Relaxed crystal structures

TiBi (P4/nmm), relaxed in r2SCAN+D4:
{"group": "P4/nmm", "origin": 2, "cell": {"a": 3.53, "c": 7.884}, "sites": [["Ti", "2c", 0.25, 0.25, 0.0909], ["Bi", "2c", 0.25, 0.25, 0.7133]]}

TiNbBi2 (P4mm), relaxed in r2SCAN+D4:
{"group": "P4mm", "cell": {"a": 3.529, "c": 7.953}, "sites": [["Ti", "1a", 0, 0, 0.591], ["Nb", "1b", 0.5, 0.5, 0.4134], ["Bi", "1b", 0.5, 0.5, 0.7919], ["Bi", "1a", 0, 0, 0.2109]]}

TiTaBi2 (P4mm), relaxed in r2SCAN+D4:
{"group": "P4mm", "cell": {"a": 3.514, "c": 7.989}, "sites": [["Ti", "1a", 0, 0, 0.591], ["Ta", "1b", 0.5, 0.5, 0.4169], ["Bi", "1b", 0.5, 0.5, 0.7925], ["Bi", "1a", 0, 0, 0.2101]]}

LaBiTe (P4/nmm), relaxed in r2SCAN+D4:
{"group": "P4/nmm", "origin": 2, "cell": {"a": 4.49, "c": 9.737}, "sites": [["Bi", "2a", 0.75, 0.25, 0], ["La", "2c", 0.25, 0.25, 0.2865], ["Te", "2c", 0.25, 0.25, 0.6286]]}

HfNbBi2 (P4mm), relaxed in r2SCAN+D4:
{"group": "P4mm", "cell": {"a": 3.633, "c": 7.931}, "sites": [["Hf", "1a", 0, 0, 0.6015], ["Nb", "1b", 0.5, 0.5, 0.4087], ["Bi", "1b", 0.5, 0.5, 0.8042], ["Bi", "1a", 0, 0, 0.2144]]}

ZrNbBi2 (P4mm), relaxed in r2SCAN+D4:
{"group": "P4mm", "cell": {"a": 3.67, "c": 7.844}, "sites": [["Zr", "1a", 0, 0, 0.6015], ["Nb", "1b", 0.5, 0.5, 0.4003], ["Bi", "1b", 0.5, 0.5, 0.7988], ["Bi", "1a", 0, 0, 0.2088]]}

HfNbBi2 (Pmma), no spin, relaxed in r2SCAN+D4:
{"group": "Pmma", "cell": {"a": 5.152, "b": 5.145, "c": 7.891}, "sites": [["Hf", "2e", 0.25, 0, 0.6012], ["Nb", "2f", 0.25, 0.5, 0.4071], ["Bi", "2e", 0.25, 0, 0.2047], ["Bi", "2f", 0.25, 0.5, 0.7946]]}

HfNbBi2 (Amm2), relaxed in r2SCAN+D4:
{"group": "Amm2", "cell": {"a": 13.98, "b": 3.771, "c": 10.592}, "sites": [["Nb", "2a", 0, 0, 0.0993], ["Hf", "2b", 0.5, 0, 0.9231], ["Hf", "4c", 0.1363, 0, 0.4457], ["Nb", "4c", 0.362, 0, 0.5853], ["Bi", "2a", 0, 0, 0.8152], ["Bi", "2b", 0.5, 0, 0.2026], ["Bi", "4c", 0.2029, 0, 0.1563], ["Bi", "4c", 0.2996, 0, 0.8766]]}

HfNbBi2 (P4/nmm), relaxed in r2SCAN+D4:
{"group": "P4/nmm", "origin": 2, "cell": {"a": 3.636, "c": 15.809}, "sites": [["Hf", "2c", 0.25, 0.25, 0.2952], ["Nb", "2c", 0.25, 0.25, 0.8018], ["Bi", "2c", 0.25, 0.25, 0.1012], ["Bi", "2c", 0.25, 0.25, 0.6036]]}

HfNbBi2 (P21/m), relaxed in r2SCAN+D4:
{"group": "P2_1/m", "cell": {"a": 7.939, "b": 3.579, "c": 14.799, "beta": 90.07}, "sites": [["Hf", "2e", 0.1067, 0.25, 0.4348], ["Hf", "2e", 0.1113, 0.25, 0.1865], ["Nb", "2e", 0.0838, 0.25, 0.6901], ["Nb", "2e", 0.0867, 0.25, 0.9404], ["Bi", "2e", 0.6896, 0.25, 0.6882], ["Bi", "2e", 0.7011, 0.25, 0.9471], ["Bi", "2e", 0.7158, 0.25, 0.4272], ["Bi", "2e", 0.7213, 0.25, 0.1868]]}
